Relaxed structures from a DFT study of Al(C2H5)Br adsorbed on Al/Sc-terminated Al3Sc(111)

They can include metastable forms and reference structures, such as a clean host or a free molecule. Learned potentials proposed many of the starting structures, and made any amorphous part.

A slab (Al49BrC2H5Sc16), relaxed in rev-vdW-DF2 with the first 32 atoms held:
73
Lattice="11.5808 0 0 -5.7904 10.0292 0 0 0 25" pbc="T T F"
Sc 0 0 6
Al 2.895 0 6
Sc 5.79 0 6
Al 8.686 0 6
Al -1.448 2.507 6
Al 1.448 2.507 6
Al 4.343 2.507 6
Al 7.238 2.507 6
Sc -2.895 5.015 6
Al 0 5.015 6
Sc 2.895 5.015 6
Al 5.79 5.015 6
Al -4.343 7.522 6
Al -1.448 7.522 6
Al 1.448 7.522 6
Al 4.343 7.522 6
Al 1.448 0.836 8.364
Al 4.343 0.836 8.364
Al 7.238 0.836 8.364
Al 10.133 0.836 8.364
Sc 0 3.343 8.364
Al 2.895 3.343 8.364
Sc 5.79 3.343 8.364
Al 8.686 3.343 8.364
Al -1.448 5.85 8.364
Al 1.448 5.85 8.364
Al 4.343 5.85 8.364
Al 7.238 5.85 8.364
Sc -2.895 8.358 8.364
Al 0 8.358 8.364
Sc 2.895 8.358 8.364
Al 5.79 8.358 8.364
Sc 2.892 1.673 10.707
Al 5.803 1.693 10.749
Sc 8.682 1.672 10.704
Sc -0.004 6.697 10.706
Sc 5.79 6.7 10.704
Al -0.017 1.699 10.755
Al -1.427 4.17 10.764
Al 1.433 4.179 10.805
Al 4.348 4.184 10.796
Al 7.202 4.166 10.774
Al -2.897 6.731 10.767
Al 2.893 6.691 10.809
Al -4.322 9.185 10.766
Al -1.475 9.182 10.769
Al 1.47 9.183 10.773
Al 4.309 9.18 10.777
Sc -0.003 0.007 13.069
Sc 5.787 0.013 13.079
Al 4.453 2.531 13.108
Sc -2.897 5.03 13.056
Al -1.459 2.527 13.227
Al 1.339 2.515 13.156
Al 7.254 2.523 13.242
Al -0.056 5.014 13.181
Al 5.835 5.02 13.19
Al 1.461 7.576 13.204
Al 4.335 7.563 13.214
Al -2.904 10.025 13.196
Sc 2.897 4.995 13.284
Al -1.463 7.545 13.268
Al -4.325 7.555 13.259
Al 2.888 10.02 13.255
Al 2.936 2.701 15.272
H 4.944 0.394 16.119
Br 2.914 5.04 16.05
H 2.498 0.64 16.714
C 3.185 1.495 16.827
C 4.63 0.999 16.989
H 5.347 1.829 17.083
H 2.862 2.046 17.725
H 4.743 0.36 17.88

A slab (Al49BrC2H5Sc16), relaxed in rev-vdW-DF2 with the first 32 atoms held:
73
Lattice="11.5808 0 0 -5.7904 10.0292 0 0 0 25" pbc="T T F"
Sc 0 0 6
Al 2.895 0 6
Sc 5.79 0 6
Al 8.686 0 6
Al -1.448 2.507 6
Al 1.448 2.507 6
Al 4.343 2.507 6
Al 7.238 2.507 6
Sc -2.895 5.015 6
Al 0 5.015 6
Sc 2.895 5.015 6
Al 5.79 5.015 6
Al -4.343 7.522 6
Al -1.448 7.522 6
Al 1.448 7.522 6
Al 4.343 7.522 6
Al 1.448 0.836 8.364
Al 4.343 0.836 8.364
Al 7.238 0.836 8.364
Al 10.133 0.836 8.364
Sc 0 3.343 8.364
Al 2.895 3.343 8.364
Sc 5.79 3.343 8.364
Al 8.686 3.343 8.364
Al -1.448 5.85 8.364
Al 1.448 5.85 8.364
Al 4.343 5.85 8.364
Al 7.238 5.85 8.364
Sc -2.895 8.358 8.364
Al 0 8.358 8.364
Sc 2.895 8.358 8.364
Al 5.79 8.358 8.364
Sc 2.895 1.684 10.706
Sc 8.683 1.682 10.707
Sc -0.004 6.687 10.706
Sc 5.789 6.69 10.711
Al -0.001 1.677 10.804
Al 5.789 1.716 10.768
Al -1.424 4.169 10.768
Al 1.415 4.166 10.775
Al 4.365 4.172 10.764
Al 7.211 4.168 10.766
Al -2.884 6.711 10.753
Al 2.879 6.714 10.755
Al -4.337 9.197 10.8
Al -1.482 9.181 10.773
Al 1.469 9.184 10.764
Al 4.33 9.194 10.801
Sc 5.788 0.013 13.056
Sc -2.897 5.024 13.071
Sc 2.895 5.022 13.066
Al -4.246 7.536 13.149
Al 2.936 0.001 13.188
Al -1.434 2.566 13.192
Al 1.443 2.552 13.208
Al 5.784 5.012 13.196
Al -1.434 7.535 13.241
Al 1.439 7.541 13.229
Al 4.244 7.526 13.155
Al 2.837 10.024 13.177
Al 4.361 2.541 13.26
Al 7.222 2.529 13.266
Al -0.005 5.005 13.255
Sc 5.79 10.016 13.275
Al 5.797 7.762 15.308
Br -0.02 0.101 16.02
H 4.944 4.813 16.405
H 6.712 4.831 16.395
C 5.827 5.209 16.932
C 5.813 6.738 17.002
H 4.933 7.095 17.566
H 6.692 7.112 17.557
H 5.838 4.758 17.937

A slab (Al49BrC2H5Sc16), relaxed in rev-vdW-DF2 with the first 32 atoms held:
73
Lattice="11.5808 0 0 -5.7904 10.0292 0 0 0 25" pbc="T T F"
Sc 0 0 6
Al 2.895 0 6
Sc 5.79 0 6
Al 8.686 0 6
Al -1.448 2.507 6
Al 1.448 2.507 6
Al 4.343 2.507 6
Al 7.238 2.507 6
Sc -2.895 5.015 6
Al 0 5.015 6
Sc 2.895 5.015 6
Al 5.79 5.015 6
Al -4.343 7.522 6
Al -1.448 7.522 6
Al 1.448 7.522 6
Al 4.343 7.522 6
Al 1.448 0.836 8.364
Al 4.343 0.836 8.364
Al 7.238 0.836 8.364
Al 10.133 0.836 8.364
Sc 0 3.343 8.364
Al 2.895 3.343 8.364
Sc 5.79 3.343 8.364
Al 8.686 3.343 8.364
Al -1.448 5.85 8.364
Al 1.448 5.85 8.364
Al 4.343 5.85 8.364
Al 7.238 5.85 8.364
Sc -2.895 8.358 8.364
Al 0 8.358 8.364
Sc 2.895 8.358 8.364
Al 5.79 8.358 8.364
Sc 2.899 1.671 10.71
Sc 8.678 1.675 10.716
Sc -0.005 6.695 10.716
Sc 5.787 6.689 10.711
Al -0.002 1.704 10.809
Al 5.79 1.71 10.769
Al -1.426 4.18 10.76
Al 1.419 4.178 10.758
Al 4.366 4.17 10.757
Al 7.206 4.167 10.763
Al -2.902 6.733 10.774
Al 2.894 6.731 10.77
Al -4.346 9.192 10.782
Al -1.48 9.178 10.768
Al 1.47 9.182 10.762
Al 4.335 9.189 10.786
Sc 2.897 5.018 13.057
Sc 8.68 5.018 13.065
Sc -0.004 10.025 13.057
Sc -0.003 0.023 13.244
Al 1.568 2.507 13.163
Al 4.383 2.536 13.224
Al 7.195 2.526 13.239
Al 10.015 2.512 13.171
Al -0.006 4.983 13.2
Al -4.307 7.519 13.201
Al 4.304 7.511 13.21
Al -2.86 9.972 13.175
Al 2.849 9.975 13.175
Al 5.781 5.001 13.253
Al -1.458 7.524 13.267
Al 1.459 7.528 13.253
Al -0.007 2.235 15.271
Br 5.807 9.918 16.017
H 2.341 3.805 16.643
H -0.133 4.411 16.585
C 0.196 3.395 16.858
C 1.635 3.418 17.396
H -0.503 3.032 17.631
H 1.983 2.412 17.677
H 1.724 4.057 18.288

A slab (Al49BrC2H5Sc16), relaxed in rev-vdW-DF2 with the first 32 atoms held:
73
Lattice="11.5808 0 0 -5.7904 10.0292 0 0 0 25" pbc="T T F"
Sc 0 0 6
Al 2.895 0 6
Sc 5.79 0 6
Al 8.686 0 6
Al -1.448 2.507 6
Al 1.448 2.507 6
Al 4.343 2.507 6
Al 7.238 2.507 6
Sc -2.895 5.015 6
Al 0 5.015 6
Sc 2.895 5.015 6
Al 5.79 5.015 6
Al -4.343 7.522 6
Al -1.448 7.522 6
Al 1.448 7.522 6
Al 4.343 7.522 6
Al 1.448 0.836 8.364
Al 4.343 0.836 8.364
Al 7.238 0.836 8.364
Al 10.133 0.836 8.364
Sc 0 3.343 8.364
Al 2.895 3.343 8.364
Sc 5.79 3.343 8.364
Al 8.686 3.343 8.364
Al -1.448 5.85 8.364
Al 1.448 5.85 8.364
Al 4.343 5.85 8.364
Al 7.238 5.85 8.364
Sc -2.895 8.358 8.364
Al 0 8.358 8.364
Sc 2.895 8.358 8.364
Al 5.79 8.358 8.364
Sc 2.893 1.675 10.713
Sc 8.691 1.671 10.708
Sc 0.003 6.682 10.708
Sc 5.784 6.69 10.706
Al -4.335 9.174 10.749
Al -0.001 1.703 10.768
Al 5.792 1.688 10.806
Al -1.417 4.161 10.76
Al 1.421 4.165 10.769
Al 4.364 4.183 10.752
Al 7.207 4.163 10.767
Al -2.897 6.722 10.767
Al 2.89 6.725 10.775
Al -1.459 9.185 10.8
Al 1.444 9.196 10.802
Al 4.307 9.178 10.776
Sc -2.885 5.008 13.049
Sc 2.9 5.014 13.068
Al -2.94 9.927 13.131
Sc -5.786 10.025 13.067
Al 1.445 2.509 13.211
Al 4.405 2.599 13.157
Al 7.269 2.554 13.197
Al 5.801 5.014 13.231
Al -4.336 7.513 13.235
Al -1.475 7.47 13.197
Al 1.495 7.519 13.201
Al 2.921 9.99 13.203
Sc 5.772 0.008 13.272
Al -1.418 2.522 13.255
Al 0.001 4.983 13.253
Al 4.337 7.526 13.271
Al 3.834 1.119 15.283
Br 0.066 9.963 16.038
H 2.002 2.3 16.604
H -4.504 9.884 16.601
C 2.715 1.501 16.868
C 1.971 0.254 17.369
H -3.125 9.471 17.636
H 3.371 1.908 17.656
H 1.365 0.475 18.263

A slab (Al49BrC2H5Sc16), relaxed in rev-vdW-DF2 with the first 32 atoms held:
73
Lattice="11.5808 0 0 -5.7904 10.0292 0 0 0 25" pbc="T T F"
Sc 0 0 6
Al 2.895 0 6
Sc 5.79 0 6
Al 8.686 0 6
Al -1.448 2.507 6
Al 1.448 2.507 6
Al 4.343 2.507 6
Al 7.238 2.507 6
Sc -2.895 5.015 6
Al 0 5.015 6
Sc 2.895 5.015 6
Al 5.79 5.015 6
Al -4.343 7.522 6
Al -1.448 7.522 6
Al 1.448 7.522 6
Al 4.343 7.522 6
Al 1.448 0.836 8.364
Al 4.343 0.836 8.364
Al 7.238 0.836 8.364
Al 10.133 0.836 8.364
Sc 0 3.343 8.364
Al 2.895 3.343 8.364
Sc 5.79 3.343 8.364
Al 8.686 3.343 8.364
Al -1.448 5.85 8.364
Al 1.448 5.85 8.364
Al 4.343 5.85 8.364
Al 7.238 5.85 8.364
Sc -2.895 8.358 8.364
Al 0 8.358 8.364
Sc 2.895 8.358 8.364
Al 5.79 8.358 8.364
Sc 2.893 1.675 10.713
Sc 8.691 1.671 10.708
Sc 0.003 6.683 10.708
Sc 5.784 6.69 10.706
Al -4.335 9.175 10.75
Al -0.001 1.703 10.768
Al 5.792 1.688 10.805
Al -1.417 4.161 10.76
Al 1.421 4.165 10.768
Al 4.364 4.183 10.751
Al 7.207 4.163 10.767
Al -2.897 6.722 10.767
Al 2.89 6.725 10.775
Al -1.46 9.185 10.801
Al 1.444 9.196 10.802
Al 4.307 9.178 10.776
Sc -2.885 5.008 13.049
Sc 2.9 5.014 13.068
Al -2.94 9.928 13.134
Sc -5.786 10.025 13.067
Al 1.445 2.509 13.211
Al 4.405 2.599 13.156
Al 7.269 2.554 13.197
Al 5.801 5.014 13.232
Al -4.336 7.513 13.235
Al -1.475 7.471 13.197
Al 1.495 7.519 13.201
Al 2.921 9.991 13.203
Sc 5.772 0.009 13.272
Al -1.418 2.522 13.255
Al 0.001 4.983 13.253
Al 4.337 7.526 13.271
Al 3.837 1.121 15.285
Br 0.069 9.963 16.038
H 2 2.3 16.598
H -4.456 9.869 16.675
C 2.731 1.522 16.875
C 2.018 0.276 17.422
H 3.39 1.964 17.642
H -3.059 9.516 17.706
H 1.418 0.512 18.315
